Relaxed structures from a DFT study of InEt3 adsorbed on amorphous InGaZnO4 with 6.9 OH per nm²

They can include metastable forms and reference structures, such as a clean host or a free molecule. Learned potentials proposed many of the starting structures, and made any amorphous part.

A slab (C6Ga12H29In13O55Zn12), relaxed in r2SCAN+rVV10 with the first 49 atoms held:
127
Lattice="10.829 0 0 0.3179 10.7511 0 0 0 36" pbc="T T F"
H 6.159 1.301 5.038
H 9.985 6.903 5
O 6.706 1.677 5.732
H 1.831 8.44 5.737
O 10.09 6.826 5.95
O 8.868 9.608 6.05
H 6.772 5.285 6.134
O 2.513 8.651 6.381
H 3.297 10.146 6.561
Zn 3.717 7.121 6.902
Zn 6.086 3.032 7.03
O 6.423 4.947 6.963
O 2.601 5.678 7.016
In 7.698 0.346 7.124
Zn 0.766 6.134 7.088
Ga 9.493 8.29 7.071
O 3.888 10.652 7.162
O 5.386 7.717 7.442
O 4.489 2.702 8.114
O 0.259 7.92 8.051
O 1.716 3.176 8.243
Zn 1.709 9.127 8.236
Ga 4.83 9.322 8.173
O 7.258 2.042 8.269
In 2.622 1.39 8.402
H 9.552 5.044 8.396
O 10.501 5.272 8.447
O 8.415 7.617 8.45
O 6.345 10.305 8.376
In 3.377 4.463 8.578
In 6.727 6.307 8.645
O 9.246 10.389 8.787
O 0.994 0.127 8.881
O 3.435 8.629 9.243
In 5.629 1.426 9.6
O 8.09 4.944 9.619
O 4.987 5.459 9.582
Ga 10.218 0.599 9.681
O 9.913 2.411 9.734
Zn 8.079 2.971 9.749
In 10.23 7.105 9.838
In 7.68 9.351 9.783
In 0.573 3.853 9.89
O 3.678 0.929 10.12
O 2.184 5.177 10.183
Zn 4.381 7.154 10.381
O 6.287 7.765 10.385
O 6.467 2.804 10.964
Zn 2.419 8.977 10.968
O 0.57 8.497 10.886
O 6.59 0.079 10.976
O 1.538 2.355 11.111
O 10.398 5.537 11.214
Zn 5.674 4.577 11.294
Ga 8.678 4.972 11.438
O 8.775 8.322 11.422
O 9.962 0.341 11.519
Ga 2.892 1.191 11.863
O 3.293 7.313 11.901
Ga 7.132 7.548 12.081
Ga 10.281 9.336 12.08
O 8.9 3.285 12.184
O 7.186 5.719 12.218
In 2.302 5.426 12.281
O 3.046 10.106 12.327
In 10.755 2.172 12.439
In 6.526 1.269 12.596
O 4.26 4.61 12.66
O 4.442 1.656 12.88
Zn 4.09 8.603 13.148
O 5.994 8.502 13.158
O 1.636 1.338 13.451
O 0.966 4.058 13.52
Ga 4.716 3.245 13.77
O 10.812 9.631 13.822
O 1.351 6.567 13.869
O 6.588 2.949 14.013
Ga 8.394 3.328 13.991
O 7.406 0.069 14.098
Zn 1.898 10.293 14.182
H 1.888 7.257 14.318
O 8.387 7.944 14.334
O 9.738 2.097 14.422
O 9.108 4.923 14.493
Ga 7.027 9.191 14.519
O 2.91 8.676 14.735
Zn 9.22 0.311 14.765
Ga 0.208 5.326 14.752
In 1.501 2.55 15.098
Zn 10.315 8.415 15.222
O 3.604 3.169 15.274
Ga 8.475 6.412 15.357
H 3.385 8.745 15.571
H 3.727 3.873 15.925
O 10.258 6.67 15.909
O 1.42 0.654 16
O 6.037 8.911 16.031
O 0.863 4.219 16.207
O 6.96 6.264 16.341
O 9.979 10.009 16.346
H 4.404 5.771 16.432
H 6.515 7.14 16.36
H 0.661 0.399 16.542
H 7.428 2.57 16.575
H 6.095 9.602 16.696
H 0.248 4.151 16.95
H 8.935 1.842 17.144
H 9.146 4.375 17.127
H 9.386 9.925 17.099
H 2.955 5.299 17.342
C 8.104 2.498 17.436
C 4.006 5.603 17.441
H 4.854 3.615 17.762
H 7.967 8.379 17.837
C 8.568 3.873 17.915
H 3.995 6.587 17.918
H 7.542 1.976 18.216
C 4.855 4.604 18.235
In 6.937 5.287 18.41
H 9.355 7.49 18.446
H 9.237 3.782 18.777
C 8.443 8.01 18.754
H 4.429 4.462 19.231
H 8.751 8.887 19.337
C 7.49 7.099 19.531
H 6.586 7.646 19.812
H 7.96 6.784 20.467

A slab (C6Ga12H29In13O55Zn12), relaxed in r2SCAN+rVV10 with the first 49 atoms held:
127
Lattice="10.829 0 0 0.3179 10.7511 0 0 0 36" pbc="T T F"
H 6.159 1.301 5.038
H 9.985 6.903 5
O 6.706 1.677 5.732
H 1.831 8.44 5.737
O 10.09 6.826 5.95
O 8.868 9.608 6.05
H 6.772 5.285 6.134
O 2.513 8.651 6.381
H 3.297 10.146 6.561
Zn 3.717 7.121 6.902
Zn 6.086 3.032 7.03
O 6.423 4.947 6.963
O 2.601 5.678 7.016
In 7.698 0.346 7.124
Zn 0.766 6.134 7.088
Ga 9.493 8.29 7.071
O 3.888 10.652 7.162
O 5.386 7.717 7.442
O 4.489 2.702 8.114
O 0.259 7.92 8.051
O 1.716 3.176 8.243
Zn 1.709 9.127 8.236
Ga 4.83 9.322 8.173
O 7.258 2.042 8.269
In 2.622 1.39 8.402
H 9.552 5.044 8.396
O 10.501 5.272 8.447
O 8.415 7.617 8.45
O 6.345 10.305 8.376
In 3.377 4.463 8.578
In 6.727 6.307 8.645
O 9.246 10.389 8.787
O 0.994 0.127 8.881
O 3.435 8.629 9.243
In 5.629 1.426 9.6
O 8.09 4.944 9.619
O 4.987 5.459 9.582
Ga 10.218 0.599 9.681
O 9.913 2.411 9.734
Zn 8.079 2.971 9.749
In 10.23 7.105 9.838
In 7.68 9.351 9.783
In 0.573 3.853 9.89
O 3.678 0.929 10.12
O 2.184 5.177 10.183
Zn 4.381 7.154 10.381
O 6.287 7.765 10.385
O 6.467 2.804 10.964
Zn 2.419 8.977 10.968
O 0.57 8.498 10.885
O 6.591 0.079 10.976
O 1.538 2.355 11.111
O 10.399 5.537 11.214
Zn 5.674 4.576 11.294
Ga 8.679 4.974 11.437
O 8.775 8.321 11.424
O 9.962 0.34 11.519
Ga 2.892 1.191 11.863
O 3.292 7.313 11.9
Ga 7.131 7.547 12.081
Ga 10.281 9.336 12.08
O 8.902 3.288 12.184
O 7.187 5.719 12.219
In 2.302 5.426 12.282
O 3.047 10.106 12.326
In 10.755 2.172 12.439
In 6.524 1.268 12.597
O 4.26 4.611 12.661
O 4.442 1.657 12.881
Zn 4.089 8.602 13.148
O 5.993 8.501 13.157
O 1.637 1.339 13.45
O 0.966 4.059 13.521
Ga 4.718 3.247 13.771
O 10.811 9.63 13.822
O 1.352 6.567 13.871
O 6.589 2.948 14.013
Ga 8.395 3.329 13.991
O 7.401 0.066 14.101
Zn 1.898 10.294 14.182
H 1.886 7.259 14.319
O 8.385 7.945 14.346
O 9.738 2.095 14.415
O 9.108 4.92 14.506
Ga 7.021 9.189 14.523
O 2.911 8.678 14.735
Zn 9.218 0.309 14.759
Ga 0.208 5.327 14.755
In 1.504 2.551 15.097
Zn 10.312 8.419 15.226
O 3.606 3.172 15.275
Ga 8.475 6.411 15.366
H 3.39 8.75 15.569
H 3.73 3.875 15.928
O 10.26 6.673 15.912
O 1.421 0.656 16
O 6.017 8.904 16.025
O 0.865 4.218 16.208
O 9.984 10.02 16.346
O 6.959 6.26 16.352
H 6.507 7.131 16.359
H 0.657 0.401 16.536
H 4.389 5.759 16.524
H 7.556 2.697 16.592
H 6.077 9.587 16.698
H 0.251 4.153 16.953
H 9.078 1.989 17.143
H 9.392 9.936 17.099
H 9.236 4.529 17.235
H 2.975 5.174 17.425
C 8.23 2.614 17.454
C 4.009 5.533 17.528
H 4.969 3.589 17.764
H 7.977 8.403 17.77
C 8.65 3.984 17.986
H 3.944 6.497 18.041
H 7.676 2.051 18.211
C 4.919 4.555 18.278
In 6.964 5.34 18.452
H 9.348 7.569 18.485
C 8.417 8.092 18.725
H 9.294 3.883 18.865
H 4.512 4.351 19.271
H 8.689 9.004 19.272
C 7.442 7.21 19.508
H 6.519 7.758 19.719
H 7.872 6.952 20.48

A slab (C6Ga12H29In13O55Zn12), relaxed in r2SCAN+rVV10 with the first 49 atoms held:
127
Lattice="10.829 0 0 0.3179 10.7511 0 0 0 36" pbc="T T F"
H 6.159 1.301 5.038
H 9.985 6.903 5
O 6.706 1.677 5.732
H 1.831 8.44 5.737
O 10.09 6.826 5.95
O 8.868 9.608 6.05
H 6.772 5.285 6.134
O 2.513 8.651 6.381
H 3.297 10.146 6.561
Zn 3.717 7.121 6.902
Zn 6.086 3.032 7.03
O 6.423 4.947 6.963
O 2.601 5.678 7.016
In 7.698 0.346 7.124
Zn 0.766 6.134 7.088
Ga 9.493 8.29 7.071
O 3.888 10.652 7.162
O 5.386 7.717 7.442
O 4.489 2.702 8.114
O 0.259 7.92 8.051
O 1.716 3.176 8.243
Zn 1.709 9.127 8.236
Ga 4.83 9.322 8.173
O 7.258 2.042 8.269
In 2.622 1.39 8.402
H 9.552 5.044 8.396
O 10.501 5.272 8.447
O 8.415 7.617 8.45
O 6.345 10.305 8.376
In 3.377 4.463 8.578
In 6.727 6.307 8.645
O 9.246 10.389 8.787
O 0.994 0.127 8.881
O 3.435 8.629 9.243
In 5.629 1.426 9.6
O 8.09 4.944 9.619
O 4.987 5.459 9.582
Ga 10.218 0.599 9.681
O 9.913 2.411 9.734
Zn 8.079 2.971 9.749
In 10.23 7.105 9.838
In 7.68 9.351 9.783
In 0.573 3.853 9.89
O 3.678 0.929 10.12
O 2.184 5.177 10.183
Zn 4.381 7.154 10.381
O 6.287 7.765 10.385
O 6.467 2.804 10.964
Zn 2.419 8.977 10.968
O 0.57 8.497 10.887
O 6.59 0.079 10.976
O 1.538 2.355 11.112
O 10.398 5.535 11.214
Zn 5.674 4.577 11.294
Ga 8.679 4.971 11.438
O 8.776 8.322 11.42
O 9.962 0.34 11.519
Ga 2.891 1.191 11.863
O 3.292 7.313 11.901
Ga 7.134 7.548 12.082
Ga 10.281 9.336 12.08
O 8.899 3.281 12.183
O 7.186 5.719 12.217
In 2.301 5.427 12.28
O 3.045 10.106 12.328
In 10.753 2.171 12.44
In 6.524 1.27 12.595
O 4.259 4.611 12.659
O 4.44 1.656 12.88
Zn 4.089 8.602 13.148
O 5.993 8.504 13.156
O 1.633 1.337 13.452
O 0.966 4.058 13.52
Ga 4.713 3.246 13.769
O 10.812 9.632 13.822
O 1.347 6.569 13.867
O 6.585 2.951 14.011
Ga 8.391 3.327 13.989
O 7.408 0.072 14.094
Zn 1.898 10.292 14.181
H 1.886 7.256 14.317
O 8.388 7.946 14.32
O 9.735 2.1 14.428
O 9.107 4.926 14.478
Ga 7.029 9.194 14.515
Ga 0.205 5.326 14.747
O 2.909 8.674 14.735
Zn 9.22 0.311 14.769
In 1.497 2.55 15.099
Zn 10.316 8.412 15.218
O 3.599 3.17 15.272
Ga 8.471 6.414 15.343
H 3.382 8.74 15.572
H 3.724 3.875 15.921
O 10.252 6.667 15.905
O 1.42 0.654 16.001
O 6.045 8.917 16.03
O 0.853 4.218 16.206
H 4.391 5.813 16.315
O 6.949 6.266 16.314
H 6.511 7.145 16.343
O 9.975 10.001 16.346
H 0.663 0.399 16.546
H 7.23 2.469 16.553
H 6.105 9.611 16.693
H 0.239 4.151 16.948
H 9.019 4.211 17.044
H 8.706 1.697 17.145
H 9.378 9.911 17.095
H 2.907 5.478 17.228
C 3.974 5.718 17.326
C 7.901 2.394 17.416
H 4.679 3.693 17.758
H 4.027 6.722 17.758
C 8.428 3.761 17.854
H 7.937 8.353 17.87
H 7.322 1.918 18.213
C 4.746 4.703 18.177
In 6.87 5.253 18.359
H 9.331 7.422 18.399
H 9.105 3.66 18.709
C 8.436 7.941 18.756
H 4.301 4.642 19.174
H 8.775 8.79 19.364
C 7.496 7.011 19.527
H 6.611 7.559 19.861
H 7.992 6.651 20.433

A slab (C6Ga12H29In13O55Zn12), relaxed in r2SCAN+rVV10 with the first 49 atoms held:
127
Lattice="10.829 0 0 0.3179 10.7511 0 0 0 36" pbc="T T F"
H 6.159 1.301 5.038
H 9.985 6.903 5
O 6.706 1.677 5.732
H 1.831 8.44 5.737
O 10.09 6.826 5.95
O 8.868 9.608 6.05
H 6.772 5.285 6.134
O 2.513 8.651 6.381
H 3.297 10.146 6.561
Zn 3.717 7.121 6.902
Zn 6.086 3.032 7.03
O 6.423 4.947 6.963
O 2.601 5.678 7.016
In 7.698 0.346 7.124
Zn 0.766 6.134 7.088
Ga 9.493 8.29 7.071
O 3.888 10.652 7.162
O 5.386 7.717 7.442
O 4.489 2.702 8.114
O 0.259 7.92 8.051
O 1.716 3.176 8.243
Zn 1.709 9.127 8.236
Ga 4.83 9.322 8.173
O 7.258 2.042 8.269
In 2.622 1.39 8.402
H 9.552 5.044 8.396
O 10.501 5.272 8.447
O 8.415 7.617 8.45
O 6.345 10.305 8.376
In 3.377 4.463 8.578
In 6.727 6.307 8.645
O 9.246 10.389 8.787
O 0.994 0.127 8.881
O 3.435 8.629 9.243
In 5.629 1.426 9.6
O 8.09 4.944 9.619
O 4.987 5.459 9.582
Ga 10.218 0.599 9.681
O 9.913 2.411 9.734
Zn 8.079 2.971 9.749
In 10.23 7.105 9.838
In 7.68 9.351 9.783
In 0.573 3.853 9.89
O 3.678 0.929 10.12
O 2.184 5.177 10.183
Zn 4.381 7.154 10.381
O 6.287 7.765 10.385
O 6.467 2.804 10.964
Zn 2.419 8.977 10.968
O 0.568 8.502 10.883
O 6.581 0.073 10.971
O 1.538 2.358 11.114
O 10.396 5.533 11.212
Zn 5.676 4.578 11.297
Ga 8.677 4.966 11.444
O 8.773 8.324 11.428
O 9.962 0.345 11.52
Ga 2.893 1.19 11.861
O 3.302 7.318 11.905
Ga 7.13 7.547 12.085
Ga 10.28 9.34 12.079
O 8.907 3.293 12.22
O 7.184 5.719 12.216
In 2.305 5.429 12.277
O 3.05 10.104 12.328
In 10.756 2.178 12.444
In 6.542 1.271 12.585
O 4.255 4.605 12.657
O 4.446 1.64 12.874
Zn 4.105 8.609 13.148
O 6.009 8.488 13.198
O 1.639 1.343 13.451
O 0.974 4.063 13.531
Ga 4.711 3.231 13.757
O 1.329 6.592 13.828
O 10.826 9.637 13.817
O 7.452 0.052 14.046
O 6.588 2.955 13.961
Ga 8.404 3.334 14.038
Zn 1.909 10.299 14.177
H 1.878 7.272 14.278
O 9.766 2.109 14.448
O 8.414 7.919 14.354
O 9.121 4.936 14.537
Ga 7.076 9.188 14.534
Ga 0.225 5.345 14.749
O 2.907 8.675 14.726
Zn 9.245 0.317 14.75
In 1.494 2.553 15.102
Zn 10.339 8.423 15.215
O 3.613 3.156 15.273
Ga 8.522 6.423 15.427
H 3.336 8.706 15.588
H 3.709 3.9 15.883
O 10.318 6.689 15.933
O 1.428 0.659 16.006
H 4.427 5.852 15.959
H 7.312 3.51 16.076
O 6.235 8.993 16.142
O 0.93 4.263 16.194
O 9.97 10.019 16.344
H 0.666 0.407 16.545
H 7.211 1.044 16.617
O 7.118 6.358 16.568
H 6.703 7.246 16.611
H 6.21 9.795 16.673
H 2.896 6.132 16.805
C 3.984 6.085 16.937
H 0.465 4.319 17.035
H 5.726 1.867 17.076
C 7.468 3.173 17.107
H 9.328 9.95 17.055
H 4.329 7.097 17.169
C 6.798 1.812 17.289
H 8.547 3.115 17.281
H 3.976 4.103 17.86
C 4.402 5.099 18.035
In 6.589 4.872 18.229
H 6.908 1.446 18.314
H 9.634 5.916 18.417
H 3.987 5.423 18.992
H 9.604 4.404 19.326
C 9.38 5.474 19.387
C 7.914 5.713 19.753
H 7.709 6.784 19.835
H 10.073 5.902 20.12
H 7.687 5.28 20.731

A slab (C6Ga12H29In13O55Zn12), relaxed in r2SCAN+rVV10 with the first 49 atoms held:
127
Lattice="10.829 0 0 0.3179 10.7511 0 0 0 36" pbc="T T F"
H 6.159 1.301 5.038
H 9.985 6.903 5
O 6.706 1.677 5.732
H 1.831 8.44 5.737
O 10.09 6.826 5.95
O 8.868 9.608 6.05
H 6.772 5.285 6.134
O 2.513 8.651 6.381
H 3.297 10.146 6.561
Zn 3.717 7.121 6.902
Zn 6.086 3.032 7.03
O 6.423 4.947 6.963
O 2.601 5.678 7.016
In 7.698 0.346 7.124
Zn 0.766 6.134 7.088
Ga 9.493 8.29 7.071
O 3.888 10.652 7.162
O 5.386 7.717 7.442
O 4.489 2.702 8.114
O 0.259 7.92 8.051
O 1.716 3.176 8.243
Zn 1.709 9.127 8.236
Ga 4.83 9.322 8.173
O 7.258 2.042 8.269
In 2.622 1.39 8.402
H 9.552 5.044 8.396
O 10.501 5.272 8.447
O 8.415 7.617 8.45
O 6.345 10.305 8.376
In 3.377 4.463 8.578
In 6.727 6.307 8.645
O 9.246 10.389 8.787
O 0.994 0.127 8.881
O 3.435 8.629 9.243
In 5.629 1.426 9.6
O 8.09 4.944 9.619
O 4.987 5.459 9.582
Ga 10.218 0.599 9.681
O 9.913 2.411 9.734
Zn 8.079 2.971 9.749
In 10.23 7.105 9.838
In 7.68 9.351 9.783
In 0.573 3.853 9.89
O 3.678 0.929 10.12
O 2.184 5.177 10.183
Zn 4.381 7.154 10.381
O 6.287 7.765 10.385
O 6.467 2.804 10.964
Zn 2.419 8.977 10.968
O 0.568 8.5 10.887
O 6.586 0.078 10.97
O 1.538 2.356 11.115
O 10.4 5.532 11.212
Zn 5.687 4.585 11.285
Ga 8.679 4.969 11.443
O 8.774 8.323 11.424
O 9.962 0.343 11.52
Ga 2.89 1.19 11.863
O 3.301 7.325 11.903
Ga 7.133 7.55 12.095
Ga 10.277 9.337 12.082
O 8.907 3.29 12.21
O 7.184 5.719 12.21
In 2.295 5.441 12.268
O 3.04 10.108 12.329
In 10.749 2.174 12.437
In 6.537 1.259 12.593
O 4.251 4.62 12.641
O 4.44 1.641 12.893
Zn 4.107 8.617 13.149
O 6.007 8.514 13.177
O 1.636 1.343 13.457
O 0.971 4.067 13.531
Ga 4.723 3.251 13.727
O 1.338 6.592 13.827
O 10.805 9.638 13.823
O 6.587 2.963 13.955
Ga 8.398 3.345 14.025
O 7.421 0.051 14.076
Zn 1.883 10.291 14.171
H 1.87 7.288 14.272
O 8.392 7.896 14.352
O 9.759 2.114 14.451
O 9.124 4.932 14.53
Ga 7.058 9.167 14.557
Ga 0.205 5.362 14.738
O 2.909 8.687 14.727
Zn 9.216 0.326 14.766
In 1.438 2.549 15.099
Zn 10.279 8.423 15.215
O 3.629 3.281 15.284
Ga 8.482 6.399 15.46
H 3.474 4.201 15.555
H 3.336 8.717 15.59
O 10.302 6.687 15.924
O 1.371 0.66 15.995
O 6.23 8.936 16.149
H 6.925 1.891 16.247
O 0.964 4.286 16.174
O 9.918 10.018 16.352
H 0.631 0.41 16.566
H 7.492 3.54 16.571
O 7.116 6.134 16.565
H 5.953 9.739 16.599
H 4.059 0.323 16.742
H 4.535 5.86 16.655
H 6.65 6.977 16.681
C 7.015 2.662 17.019
H 0.547 4.363 17.037
H 9.248 9.942 17.038
In 4.965 3.293 17.537
H 3.113 5.329 17.566
C 4.208 5.354 17.572
C 4.1 0.327 17.837
H 8.837 1.825 17.905
H 5.117 0.056 18.146
H 2.675 1.921 18.167
C 7.831 2.149 18.204
H 3.754 10.275 18.175
C 3.722 1.697 18.395
H 7.352 1.293 18.689
C 4.714 6.129 18.794
H 5.805 6.16 18.816
H 4.358 7.164 18.805
H 7.961 2.915 18.973
H 3.804 1.702 19.486
H 4.378 5.668 19.727

The free adsorbate (C6H15In), relaxed in r2SCAN+rVV10:
22
C6H15In
In -0.002 0.001 0.006
C 1.313 -2.759 -0.719
C 1.696 -1.337 -0.315
H 2.189 -3.397 -0.872
H 0.739 -2.774 -1.648
H 0.693 -3.241 0.04
H 2.337 -0.874 -1.072
H 2.289 -1.338 0.605
C 1.816 2.453 0.746
C 0.344 2.074 0.605
H 2.36 2.32 -0.193
H 1.948 3.498 1.047
H 2.323 1.838 1.492
H -0.157 2.714 -0.128
H -0.192 2.235 1.546
C -3.13 0.306 -0.04
C -2.039 -0.737 -0.274
H -3.096 0.706 0.976
H -3.027 1.158 -0.716
H -4.134 -0.104 -0.191
H -2.101 -1.147 -1.287
H -2.169 -1.595 0.394
